Relaxed structures from a DFT study of interstitial H at the metastable form of the coincidence interface of Al-terminated θ-CuAl2(001) with N-terminated WC-type TaN(0001)

They can include metastable forms and reference structures, such as a clean host or a free molecule. Learned potentials proposed many of the starting structures, and made any amorphous part.

A periodic cell (Al70Cu35HN60Ta45), relaxed in r2SCAN with the first 48 atoms held:
211
Lattice="6.0007 6.0007 0 -12.0015 6.0007 0 1.5466 -1.2578 23.6513" pbc="T T T"
Al -7.892 7.924 0.047
Al -6.105 5.568 0.12
Cu -2.652 1.959 0.206
Cu -4.352 3.866 0.343
Cu -5.018 10.538 0.312
Cu 1.978 3.51 0.372
Ta -8.828 6.54 19.531
Ta 0.406 1.334 19.592
Ta -2.414 2.139 19.618
Ta -5.202 2.934 19.637
Ta 2.379 3.336 19.554
Ta -8.042 3.743 19.617
Ta -0.398 4.147 19.63
Ta 4.409 5.306 19.619
Ta -6.038 5.78 19.596
Ta 1.585 6.112 19.632
Ta -4.007 7.711 19.58
Ta -6.847 8.548 19.637
Ta -4.772 10.523 19.595
Ta -3.206 4.921 19.688
Ta -1.187 6.921 19.667
N 3.502 2.132 20.94
N -4.922 4.561 20.943
N -5.625 7.399 20.919
N 1.612 0.13 20.959
N -1.195 0.928 21.035
N -3.982 1.686 20.997
N 0.813 2.938 20.982
N -1.954 3.702 20.976
N 5.672 4.163 21.024
N 2.797 4.888 21.023
N -7.68 5.395 20.961
N 0.007 5.747 20.972
N -2.795 6.582 20.977
N -3.623 9.255 21.001
N -0.79 8.56 21.191
Al 0.096 -0.261 22.008
Al -0.747 2.615 22.022
Al -6.528 4.344 21.976
Al 3.145 6.457 22.017
Al -2.45 8.074 22.05
Al -5.279 8.895 21.996
Al 3.174 0.556 22.096
Al 2.391 3.307 22.133
Cu -4.434 6.116 22.146
Al 0.831 8.003 22.429
Cu -2.296 4.646 22.769
Al 0.194 5.395 22.819
Cu -0.271 2.602 0.223
Cu 0.576 7.708 0.607
Cu 4.33 4.402 0.686
Cu -1.969 4.685 0.666
Cu -8.531 5.183 0.701
Cu -5.393 7.988 0.733
Al -10.386 6.838 1.022
Al 2.275 5.919 1.363
Al -3.275 8.945 1.648
Al -3.909 6.057 1.698
Al -1.089 0.732 1.794
Al -1.3 6.951 2.042
Al 0.137 4.251 2.137
Al -5.94 3.819 2.247
Al -3.108 2.749 2.325
Al -7.177 6.737 2.3
Al -8.916 8.738 2.408
Al -5.982 9.893 2.41
Cu 0.796 1.913 3.068
Cu -8.108 4.618 3.118
Cu -2.139 4.859 3.127
Cu 0.831 7.607 3.15
Cu 3.889 4.868 3.164
Cu -5.092 7.709 3.182
Al -9.257 6.724 4.249
Al -1.202 2.738 4.367
Al 5.901 5.782 4.394
Al -3.105 6.825 4.404
Al 2.863 6.776 4.394
Al -4.154 9.799 4.383
Al -4.245 3.793 4.481
Al 1.729 3.852 4.535
Al -6.082 5.669 4.493
Al -0.129 5.739 4.541
Al -7.253 8.646 4.52
Al -1.184 8.677 4.479
Cu -8.191 4.792 5.518
Cu -2.187 4.788 5.526
Cu 3.837 4.746 5.606
Cu -5.143 7.801 5.567
Cu 0.772 1.748 5.669
Cu 0.845 7.734 5.684
Al -1.358 0.832 6.623
Al 2.883 2.638 6.686
Al -3.11 2.835 6.705
Al -4.222 5.723 6.701
Al -10.211 5.754 6.659
Al -6.201 3.822 6.776
Al -0.183 3.791 6.751
Al -7.175 6.822 6.782
Al -1.237 6.789 6.823
Al -3.143 8.775 6.761
Al -6.253 9.804 6.808
Al 1.913 5.628 6.864
Cu -2.129 4.742 8.011
Cu -8.264 4.802 7.964
Cu -5.131 7.849 8.004
Al 0.984 7.784 8.244
Al 0.447 1.613 8.455
Cu -4.376 4.078 8.713
Cu -2.172 1.991 8.917
Al 4.326 5.408 8.995
Al -8.902 6.874 9.018
Al -4.972 10.654 8.96
Al 2.309 3.493 9.117
Al -6.174 5.778 9.091
Al -3.36 6.522 9.104
Cu -6.768 3.208 9.212
Cu -7.073 8.784 9.167
Cu -0.227 3.968 9.293
Cu -0.889 6.576 9.322
Cu -3.265 8.98 9.303
Cu 1.802 5.895 9.353
H 0.386 1.313 10.486
Al -0.887 2.584 11.241
Al -9.209 4.906 11.186
Al -7.216 6.961 11.229
Al 0.492 7.287 11.249
Al -2.256 8.011 11.221
Al -5.187 8.93 11.175
Al 1.97 1.744 11.284
Al 4 3.733 11.263
Al -6.338 4.138 11.34
Al 1.184 4.534 11.314
Al -1.566 5.242 11.261
Al 5.952 5.757 11.263
Al 3.148 6.599 11.264
Al -4.418 6.054 11.363
N -1.217 0.941 12.331
N -7.631 5.323 12.302
N -10.409 6.119 12.326
N -5.596 7.354 12.293
N -8.401 8.123 12.341
N -3.601 9.326 12.345
N -6.394 10.129 12.325
N 0.803 2.918 12.368
N -1.943 3.746 12.399
N -4.86 4.577 12.423
N 2.82 4.909 12.363
N 0.012 5.716 12.396
N -2.779 6.512 12.358
N 1.983 7.667 12.399
N -0.775 8.504 12.355
Ta 0.387 1.331 13.81
Ta -2.422 2.148 13.778
Ta -5.185 2.927 13.788
Ta 2.403 3.323 13.821
Ta -8.009 3.722 13.802
Ta -0.397 4.125 13.835
Ta -3.202 4.911 13.79
Ta 4.395 5.335 13.813
Ta -6.018 5.74 13.815
Ta 1.603 6.12 13.836
Ta -8.811 6.524 13.795
Ta -1.195 6.921 13.833
Ta -3.998 7.735 13.801
Ta -6.799 8.534 13.799
Ta -4.804 10.529 13.796
N 1.589 0.127 15.233
N -1.214 0.937 15.244
N -4.008 1.735 15.25
N 3.598 2.129 15.235
N 5.596 4.132 15.239
N -4.809 4.534 15.243
N -7.615 5.325 15.239
N -5.604 7.339 15.241
N -3.606 9.331 15.238
N 0.793 2.926 15.253
N -2.012 3.733 15.251
N 2.802 4.931 15.255
N -0.009 5.736 15.275
N -2.807 6.526 15.253
N -0.802 8.533 15.252
Ta 0.389 1.328 16.697
Ta -2.408 2.132 16.71
Ta -5.206 2.932 16.718
Ta 2.395 3.331 16.696
Ta -8 3.723 16.705
Ta -0.409 4.132 16.722
Ta -3.207 4.929 16.725
Ta 4.398 5.332 16.708
Ta -6.005 5.729 16.703
Ta 1.595 6.134 16.723
Ta -8.807 6.526 16.68
Ta -1.204 6.93 16.73
Ta -4.002 7.723 16.701
Ta -6.803 8.532 16.7
Ta -4.805 10.526 16.696
N 1.581 0.132 18.109
N -1.211 0.93 18.132
N 3.589 2.139 18.106
N 0.786 2.929 18.121
N 5.594 4.133 18.136
N 2.801 4.937 18.133
N -7.614 5.332 18.119
N -5.623 7.346 18.12
N -3.605 9.329 18.124
N -4.012 1.739 18.153
N -2.017 3.736 18.16
N -4.812 4.536 18.159
N -0.01 5.739 18.158
N -2.8 6.516 18.159
N -0.807 8.538 18.156

A periodic cell (Al70Cu35HN60Ta45), relaxed in r2SCAN with the first 48 atoms held:
211
Lattice="6.0007 6.0007 0 -12.0015 6.0007 0 1.5466 -1.2578 23.6513" pbc="T T T"
Al -7.892 7.924 0.047
Al -6.105 5.568 0.12
Cu -2.652 1.959 0.206
Cu -4.352 3.866 0.343
Cu -5.018 10.538 0.312
Cu 1.978 3.51 0.372
Ta -8.828 6.54 19.531
Ta 0.406 1.334 19.592
Ta -2.414 2.139 19.618
Ta -5.202 2.934 19.637
Ta 2.379 3.336 19.554
Ta -8.042 3.743 19.617
Ta -0.398 4.147 19.63
Ta 4.409 5.306 19.619
Ta -6.038 5.78 19.596
Ta 1.585 6.112 19.632
Ta -4.007 7.711 19.58
Ta -6.847 8.548 19.637
Ta -4.772 10.523 19.595
Ta -3.206 4.921 19.688
Ta -1.187 6.921 19.667
N 3.502 2.132 20.94
N -4.922 4.561 20.943
N -5.625 7.399 20.919
N 1.612 0.13 20.959
N -1.195 0.928 21.035
N -3.982 1.686 20.997
N 0.813 2.938 20.982
N -1.954 3.702 20.976
N 5.672 4.163 21.024
N 2.797 4.888 21.023
N -7.68 5.395 20.961
N 0.007 5.747 20.972
N -2.795 6.582 20.977
N -3.623 9.255 21.001
N -0.79 8.56 21.191
Al 0.096 -0.261 22.008
Al -0.747 2.615 22.022
Al -6.528 4.344 21.976
Al 3.145 6.457 22.017
Al -2.45 8.074 22.05
Al -5.279 8.895 21.996
Al 3.174 0.556 22.096
Al 2.391 3.307 22.133
Cu -4.434 6.116 22.146
Al 0.831 8.003 22.429
Cu -2.296 4.646 22.769
Al 0.194 5.395 22.819
Cu -0.27 2.615 0.238
Cu 0.578 7.706 0.609
Cu 4.333 4.401 0.677
Cu -1.975 4.696 0.666
Cu -8.523 5.173 0.697
Cu -5.391 7.99 0.729
Al -10.361 6.836 1.008
Al 2.294 5.934 1.37
Al -3.273 8.947 1.641
Al -1.063 0.711 1.744
Al -3.914 6.05 1.704
Al 0.138 4.313 2.119
Al -1.305 6.968 2.053
Al -3.097 2.755 2.326
Al -5.931 3.821 2.252
Al -7.171 6.741 2.293
Al -8.891 8.757 2.393
Al -5.977 9.899 2.407
Cu 0.798 1.962 3.004
Cu -8.104 4.624 3.116
Cu -2.133 4.869 3.133
Cu 3.9 4.892 3.16
Cu 0.841 7.607 3.154
Cu -5.084 7.713 3.17
Al -9.242 6.732 4.218
Al -1.187 2.775 4.366
Al 5.912 5.811 4.373
Al -3.101 6.827 4.408
Al 2.892 6.815 4.415
Al -4.151 9.811 4.376
Al -4.234 3.805 4.482
Al 1.763 3.917 4.502
Al -6.084 5.672 4.488
Al -7.256 8.658 4.5
Al -1.182 8.687 4.481
Al -0.127 5.745 4.561
Cu 0.816 1.796 5.543
Cu -8.202 4.806 5.519
Cu -2.176 4.794 5.54
Cu -5.139 7.799 5.547
Cu 3.866 4.806 5.613
Cu 0.845 7.749 5.686
Al 2.87 2.681 6.644
Al -1.223 0.881 6.685
Al -3.096 2.822 6.7
Al -4.236 5.726 6.694
Al -10.21 5.871 6.679
Al -6.133 9.872 6.658
Al -0.157 3.702 6.821
Al -6.219 3.833 6.778
Al -7.196 6.836 6.769
Al -1.254 6.802 6.823
Al -3.168 8.781 6.779
Al 1.915 5.658 6.86
Cu -8.304 4.794 7.95
Cu -2.141 4.752 8.01
Cu -5.196 7.878 7.992
Al 0.952 7.813 8.238
Cu -7.422 8.896 8.622
Cu -4.394 4.096 8.729
Cu -2.263 2.008 8.94
Al -5.026 10.652 8.908
Al 0.3 1.455 8.984
Al 4.214 5.412 8.974
Al -8.953 6.843 9.014
Al 2.176 3.501 9.078
Al -6.211 5.771 9.084
Al -3.4 6.546 9.088
Cu -6.831 3.228 9.211
Cu -0.287 3.977 9.333
Cu -0.913 6.596 9.327
Cu -3.355 9.005 9.345
Cu 1.744 5.924 9.36
H -6.749 8.565 10.368
Al 3.982 3.753 11.226
Al -9.2 4.895 11.191
Al 5.94 5.782 11.221
Al -2.241 7.991 11.202
Al -5.149 8.934 11.245
Al 1.957 1.733 11.265
Al -0.891 2.582 11.262
Al -6.335 4.121 11.344
Al 1.173 4.537 11.32
Al -1.571 5.237 11.264
Al 3.132 6.592 11.268
Al -7.208 6.921 11.256
Al 0.485 7.279 11.256
Al -4.414 6.048 11.359
N -1.222 0.938 12.324
N -7.629 5.311 12.312
N -10.412 6.112 12.311
N -5.589 7.345 12.307
N -8.396 8.126 12.307
N -6.398 10.132 12.301
N 0.802 2.912 12.362
N -1.948 3.743 12.408
N -4.862 4.576 12.424
N 2.812 4.908 12.365
N 0.007 5.713 12.404
N -2.78 6.511 12.36
N 1.977 7.665 12.405
N -0.778 8.5 12.358
N -3.595 9.331 12.372
Ta 0.386 1.327 13.807
Ta -2.425 2.144 13.781
Ta -5.186 2.924 13.791
Ta 2.403 3.32 13.815
Ta -0.398 4.121 13.84
Ta -3.204 4.908 13.793
Ta 4.394 5.332 13.806
Ta -6.017 5.737 13.82
Ta 1.601 6.117 13.839
Ta -8.813 6.523 13.789
Ta -1.196 6.918 13.837
Ta -3.995 7.731 13.81
Ta -6.802 8.534 13.793
Ta -2.008 9.72 13.809
Ta -4.807 10.531 13.796
N 1.589 0.127 15.23
N -1.215 0.934 15.242
N 3.598 2.128 15.229
N 5.594 4.13 15.235
N -4.81 4.532 15.246
N -7.616 5.325 15.24
N -5.606 7.339 15.242
N -3.607 9.33 15.241
N -4.009 1.732 15.252
N 0.794 2.922 15.251
N -2.013 3.731 15.254
N 2.801 4.927 15.253
N -0.011 5.734 15.278
N -2.808 6.524 15.256
N -0.802 8.531 15.255
Ta 0.388 1.327 16.696
Ta -2.408 2.13 16.712
Ta -5.207 2.93 16.72
Ta 2.395 3.329 16.694
Ta -8.001 3.722 16.707
Ta -0.41 4.13 16.723
Ta -3.208 4.927 16.727
Ta 4.398 5.331 16.706
Ta -6.005 5.729 16.705
Ta 1.595 6.132 16.724
Ta -8.807 6.526 16.679
Ta -1.204 6.929 16.733
Ta -4.002 7.722 16.704
Ta -6.805 8.531 16.699
Ta -4.806 10.525 16.696
N 1.581 0.132 18.108
N -1.211 0.929 18.131
N 3.589 2.138 18.105
N 0.786 2.928 18.12
N 5.593 4.132 18.135
N 2.801 4.936 18.132
N -7.615 5.332 18.119
N -5.624 7.346 18.12
N -3.606 9.329 18.125
N -4.012 1.738 18.154
N -2.017 3.735 18.16
N -4.812 4.535 18.159
N -0.01 5.738 18.158
N -2.8 6.516 18.16
N -0.807 8.537 18.157

A periodic cell (Al70Cu35HN60Ta45), relaxed in r2SCAN with the first 48 atoms held:
211
Lattice="6.0007 6.0007 0 -12.0015 6.0007 0 1.5466 -1.2578 23.6513" pbc="T T T"
Al -7.892 7.924 0.047
Al -6.105 5.568 0.12
Cu -2.652 1.959 0.206
Cu -4.352 3.866 0.343
Cu -5.018 10.538 0.312
Cu 1.978 3.51 0.372
Ta -8.828 6.54 19.531
Ta 0.406 1.334 19.592
Ta -2.414 2.139 19.618
Ta -5.202 2.934 19.637
Ta 2.379 3.336 19.554
Ta -8.042 3.743 19.617
Ta -0.398 4.147 19.63
Ta 4.409 5.306 19.619
Ta -6.038 5.78 19.596
Ta 1.585 6.112 19.632
Ta -4.007 7.711 19.58
Ta -6.847 8.548 19.637
Ta -4.772 10.523 19.595
Ta -3.206 4.921 19.688
Ta -1.187 6.921 19.667
N 3.502 2.132 20.94
N -4.922 4.561 20.943
N -5.625 7.399 20.919
N 1.612 0.13 20.959
N -1.195 0.928 21.035
N -3.982 1.686 20.997
N 0.813 2.938 20.982
N -1.954 3.702 20.976
N 5.672 4.163 21.024
N 2.797 4.888 21.023
N -7.68 5.395 20.961
N 0.007 5.747 20.972
N -2.795 6.582 20.977
N -3.623 9.255 21.001
N -0.79 8.56 21.191
Al 0.096 -0.261 22.008
Al -0.747 2.615 22.022
Al -6.528 4.344 21.976
Al 3.145 6.457 22.017
Al -2.45 8.074 22.05
Al -5.279 8.895 21.996
Al 3.174 0.556 22.096
Al 2.391 3.307 22.133
Cu -4.434 6.116 22.146
Al 0.831 8.003 22.429
Cu -2.296 4.646 22.769
Al 0.194 5.395 22.819
Cu -0.265 2.608 0.245
Cu 0.588 7.701 0.612
Cu 4.337 4.398 0.682
Cu -1.974 4.699 0.664
Cu -8.522 5.175 0.692
Cu -5.385 7.993 0.729
Al -10.358 6.833 1.008
Al 2.303 5.934 1.386
Al -3.264 8.95 1.644
Al -1.058 0.706 1.737
Al -3.909 6.056 1.704
Al 0.141 4.326 2.103
Al -1.294 6.978 2.058
Al -3.082 2.76 2.326
Al -5.915 3.818 2.253
Al -7.156 6.753 2.29
Al -8.88 8.764 2.388
Al -5.964 9.912 2.411
Cu 0.798 1.977 2.979
Cu -8.084 4.629 3.102
Cu -2.123 4.877 3.131
Cu 3.911 4.891 3.172
Cu 0.859 7.614 3.158
Cu -5.071 7.729 3.174
Al -9.237 6.742 4.191
Al -1.178 2.784 4.363
Al 5.918 5.818 4.365
Al -3.08 6.842 4.403
Al 2.908 6.817 4.425
Al -4.133 9.83 4.371
Al -4.211 3.81 4.489
Al 1.765 3.925 4.477
Al -6.05 5.684 4.471
Al -7.235 8.677 4.501
Al -1.164 8.698 4.483
Al -0.113 5.759 4.558
Cu 0.82 1.801 5.519
Cu -8.18 4.83 5.502
Cu -2.154 4.809 5.542
Cu 3.879 4.807 5.624
Cu -5.11 7.831 5.551
Cu 0.868 7.762 5.693
Al 2.88 2.69 6.595
Al -10.236 5.832 6.633
Al -1.191 0.869 6.701
Al -3.057 2.827 6.704
Al -4.198 5.753 6.698
Al -7.149 6.868 6.705
Al -0.142 3.706 6.819
Al -6.19 3.866 6.765
Al -1.222 6.813 6.829
Al -3.115 8.825 6.763
Al -6.224 9.831 6.791
Al 1.926 5.654 6.856
Cu -8.269 4.878 7.943
Cu -2.124 4.761 8.017
Cu -5.094 7.899 7.981
Al 0.996 7.825 8.247
Cu -4.386 4.134 8.724
Al -8.886 7.062 8.761
Cu -2.249 1.961 8.939
Al -4.957 10.649 8.934
Al 0.326 1.462 8.995
Al 4.289 5.354 8.979
Al 2.225 3.508 9.061
Al -6.187 5.861 9.072
Al -3.355 6.566 9.101
Cu -6.76 3.267 9.185
Cu -7.011 8.776 9.225
Cu -0.265 3.971 9.325
Cu -0.877 6.602 9.326
Cu -3.23 9.045 9.323
Cu 1.809 5.921 9.354
H -8.9 6.456 10.466
Al 5.951 5.778 11.23
Al -7.193 6.96 11.245
Al -2.237 7.989 11.207
Al -5.198 8.931 11.178
Al 1.928 1.754 11.272
Al -0.895 2.588 11.258
Al 3.995 3.738 11.254
Al -6.339 4.14 11.33
Al 1.173 4.54 11.312
Al -9.219 4.839 11.255
Al -1.565 5.238 11.257
Al 3.145 6.595 11.272
Al 0.49 7.289 11.258
Al -4.411 6.053 11.361
N -1.218 0.94 12.326
N -7.631 5.316 12.305
N -10.418 6.117 12.323
N -5.591 7.352 12.304
N -8.414 8.116 12.317
N -6.396 10.138 12.323
N 0.795 2.92 12.372
N -1.949 3.746 12.406
N -4.864 4.577 12.42
N 2.812 4.906 12.36
N 0.009 5.715 12.401
N -2.779 6.51 12.36
N 1.98 7.666 12.404
N -0.778 8.505 12.355
N -3.615 9.311 12.373
Ta 0.383 1.328 13.811
Ta -2.426 2.146 13.782
Ta -5.187 2.926 13.788
Ta 2.399 3.32 13.818
Ta -0.4 4.124 13.84
Ta -3.205 4.909 13.791
Ta 4.392 5.333 13.81
Ta -6.021 5.737 13.816
Ta 1.6 6.118 13.838
Ta -8.816 6.523 13.792
Ta -1.197 6.919 13.835
Ta -4 7.73 13.808
Ta -6.805 8.534 13.795
Ta -2.01 9.719 13.809
Ta -4.813 10.528 13.802
N 1.587 0.126 15.233
N -1.217 0.935 15.244
N 3.595 2.127 15.232
N 5.591 4.131 15.239
N -4.812 4.533 15.244
N -7.618 5.324 15.239
N -5.609 7.338 15.242
N -3.609 9.329 15.242
N -4.01 1.734 15.252
N 0.791 2.924 15.254
N -2.015 3.732 15.254
N 2.799 4.928 15.255
N -0.012 5.735 15.277
N -2.808 6.524 15.256
N -0.803 8.531 15.253
Ta 0.387 1.327 16.697
Ta -2.41 2.131 16.712
Ta -5.208 2.931 16.718
Ta 2.393 3.33 16.695
Ta -8.002 3.722 16.707
Ta -0.411 4.131 16.723
Ta -3.209 4.928 16.726
Ta 4.396 5.331 16.708
Ta -6.007 5.729 16.704
Ta 1.594 6.133 16.724
Ta -8.809 6.525 16.68
Ta -1.205 6.929 16.732
Ta -4.004 7.722 16.704
Ta -6.806 8.53 16.7
Ta -4.807 10.525 16.698
N 1.58 0.132 18.109
N -1.211 0.93 18.132
N 3.588 2.138 18.106
N 0.786 2.928 18.121
N 5.593 4.132 18.136
N 2.8 4.937 18.133
N -7.615 5.332 18.119
N -5.625 7.346 18.12
N -3.606 9.328 18.125
N -4.013 1.739 18.154
N -2.018 3.736 18.16
N -4.813 4.535 18.159
N -0.011 5.739 18.158
N -2.801 6.516 18.16
N -0.807 8.537 18.157

A periodic cell (Al70Cu35HN60Ta45), relaxed in r2SCAN with the first 48 atoms held:
211
Lattice="6.0007 6.0007 0 -12.0015 6.0007 0 1.5466 -1.2578 23.6513" pbc="T T T"
Al -7.892 7.924 0.047
Al -6.105 5.568 0.12
Cu -2.652 1.959 0.206
Cu -4.352 3.866 0.343
Cu -5.018 10.538 0.312
Cu 1.978 3.51 0.372
Ta -8.828 6.54 19.531
Ta 0.406 1.334 19.592
Ta -2.414 2.139 19.618
Ta -5.202 2.934 19.637
Ta 2.379 3.336 19.554
Ta -8.042 3.743 19.617
Ta -0.398 4.147 19.63
Ta 4.409 5.306 19.619
Ta -6.038 5.78 19.596
Ta 1.585 6.112 19.632
Ta -4.007 7.711 19.58
Ta -6.847 8.548 19.637
Ta -4.772 10.523 19.595
Ta -3.206 4.921 19.688
Ta -1.187 6.921 19.667
N 3.502 2.132 20.94
N -4.922 4.561 20.943
N -5.625 7.399 20.919
N 1.612 0.13 20.959
N -1.195 0.928 21.035
N -3.982 1.686 20.997
N 0.813 2.938 20.982
N -1.954 3.702 20.976
N 5.672 4.163 21.024
N 2.797 4.888 21.023
N -7.68 5.395 20.961
N 0.007 5.747 20.972
N -2.795 6.582 20.977
N -3.623 9.255 21.001
N -0.79 8.56 21.191
Al 0.096 -0.261 22.008
Al -0.747 2.615 22.022
Al -6.528 4.344 21.976
Al 3.145 6.457 22.017
Al -2.45 8.074 22.05
Al -5.279 8.895 21.996
Al 3.174 0.556 22.096
Al 2.391 3.307 22.133
Cu -4.434 6.116 22.146
Al 0.831 8.003 22.429
Cu -2.296 4.646 22.769
Al 0.194 5.395 22.819
Cu -0.268 2.617 0.24
Cu 0.58 7.704 0.611
Cu 4.335 4.397 0.675
Cu -1.977 4.701 0.667
Cu -8.519 5.166 0.7
Cu -5.394 7.99 0.737
Al -10.353 6.833 1.004
Al 2.297 5.933 1.379
Al -1.058 0.706 1.73
Al -3.918 6.053 1.71
Al -3.278 8.95 1.662
Al 0.135 4.322 2.108
Al -1.307 6.979 2.056
Al -3.093 2.761 2.325
Al -5.93 3.823 2.256
Al -7.166 6.742 2.299
Al -8.88 8.757 2.387
Al -5.974 9.904 2.409
Cu 0.796 1.968 2.979
Cu -8.101 4.629 3.124
Cu -2.131 4.877 3.135
Cu 3.905 4.893 3.16
Cu 0.846 7.611 3.155
Cu -5.085 7.719 3.186
Al -9.256 6.738 4.211
Al -1.182 2.78 4.357
Al 5.906 5.814 4.364
Al -3.094 6.837 4.412
Al 2.904 6.816 4.413
Al -4.156 9.826 4.388
Al -4.224 3.808 4.488
Al 1.761 3.917 4.463
Al -6.076 5.679 4.5
Al -7.236 8.673 4.507
Al -1.179 8.694 4.49
Al -0.12 5.751 4.558
Cu 0.806 1.793 5.521
Cu -8.203 4.826 5.527
Cu -2.164 4.798 5.542
Cu 3.871 4.797 5.613
Cu -5.131 7.818 5.566
Cu 0.854 7.757 5.684
Al 2.896 2.629 6.553
Al -1.198 0.852 6.707
Al -3.063 2.805 6.694
Al -4.214 5.732 6.699
Al -10.242 5.859 6.686
Al -0.139 3.708 6.806
Al -6.218 3.85 6.78
Al 1.919 5.673 6.826
Al -7.167 6.843 6.777
Al -1.239 6.806 6.828
Al -3.144 8.814 6.761
Al -6.23 9.83 6.8
Cu -2.127 4.738 8.006
Cu -8.3 4.847 7.984
Cu -5.124 7.861 8.001
Al 0.977 7.817 8.236
Cu -4.386 4.106 8.707
Al 2.115 3.587 8.836
Cu -2.273 1.95 8.941
Al 0.309 1.455 9.01
Al 4.267 5.344 8.99
Al -8.911 6.97 8.974
Al -4.95 10.643 8.952
Al -6.189 5.803 9.093
Al -3.362 6.515 9.106
Cu -6.774 3.243 9.204
Cu -7.035 8.822 9.188
Cu -0.292 3.961 9.334
Cu -0.894 6.6 9.321
Cu -3.25 8.971 9.297
Cu 1.802 5.939 9.353
H 2.401 3.282 10.572
Al -9.198 4.89 11.182
Al 5.954 5.776 11.234
Al -7.225 6.972 11.217
Al -2.254 8.007 11.22
Al -5.182 8.937 11.18
Al 1.948 1.702 11.297
Al -0.889 2.583 11.264
Al 4.019 3.745 11.275
Al -6.342 4.141 11.34
Al 1.172 4.542 11.305
Al -1.574 5.241 11.261
Al 3.144 6.594 11.271
Al 0.486 7.294 11.254
Al -4.422 6.058 11.364
N -1.216 0.937 12.329
N -7.633 5.324 12.301
N -10.412 6.108 12.33
N -5.598 7.358 12.291
N -8.406 8.123 12.338
N -3.6 9.324 12.347
N -6.388 10.139 12.326
N 0.801 2.914 12.367
N -1.948 3.745 12.406
N -4.862 4.578 12.421
N 2.813 4.909 12.363
N 0.009 5.715 12.396
N -2.781 6.512 12.36
N 1.979 7.666 12.403
N -0.777 8.505 12.356
Ta 0.385 1.329 13.813
Ta -2.426 2.147 13.782
Ta -5.187 2.927 13.789
Ta 2.401 3.322 13.819
Ta -8.01 3.722 13.803
Ta -0.398 4.124 13.838
Ta -3.205 4.911 13.791
Ta 4.394 5.335 13.813
Ta -6.02 5.741 13.813
Ta 1.601 6.119 13.836
Ta -8.811 6.523 13.795
Ta -1.196 6.92 13.834
Ta -3.999 7.734 13.803
Ta -6.8 8.534 13.797
Ta -4.805 10.528 13.798
N 1.589 0.126 15.235
N -1.216 0.936 15.246
N 3.597 2.129 15.233
N 5.595 4.132 15.239
N -4.811 4.534 15.243
N -7.615 5.325 15.239
N -5.606 7.339 15.241
N -3.607 9.33 15.239
N -4.01 1.734 15.251
N 0.792 2.925 15.253
N -2.014 3.733 15.253
N 2.8 4.929 15.255
N -0.011 5.735 15.276
N -2.808 6.526 15.254
N -0.803 8.532 15.253
Ta 0.388 1.328 16.698
Ta -2.409 2.131 16.712
Ta -5.207 2.931 16.718
Ta 2.394 3.33 16.696
Ta -8.001 3.723 16.706
Ta -0.411 4.131 16.723
Ta -3.208 4.928 16.725
Ta 4.397 5.332 16.708
Ta -6.005 5.73 16.703
Ta 1.594 6.134 16.723
Ta -8.808 6.526 16.681
Ta -1.204 6.93 16.731
Ta -4.002 7.723 16.702
Ta -6.805 8.532 16.7
Ta -4.806 10.525 16.697
N 1.58 0.132 18.109
N -1.211 0.93 18.133
N 3.589 2.138 18.106
N 0.786 2.929 18.121
N 5.593 4.132 18.136
N 2.8 4.937 18.133
N -7.614 5.332 18.119
N -5.624 7.346 18.12
N -3.605 9.329 18.124
N -4.013 1.739 18.154
N -2.017 3.736 18.16
N -4.812 4.536 18.159
N -0.01 5.739 18.158
N -2.8 6.516 18.16
N -0.807 8.538 18.156
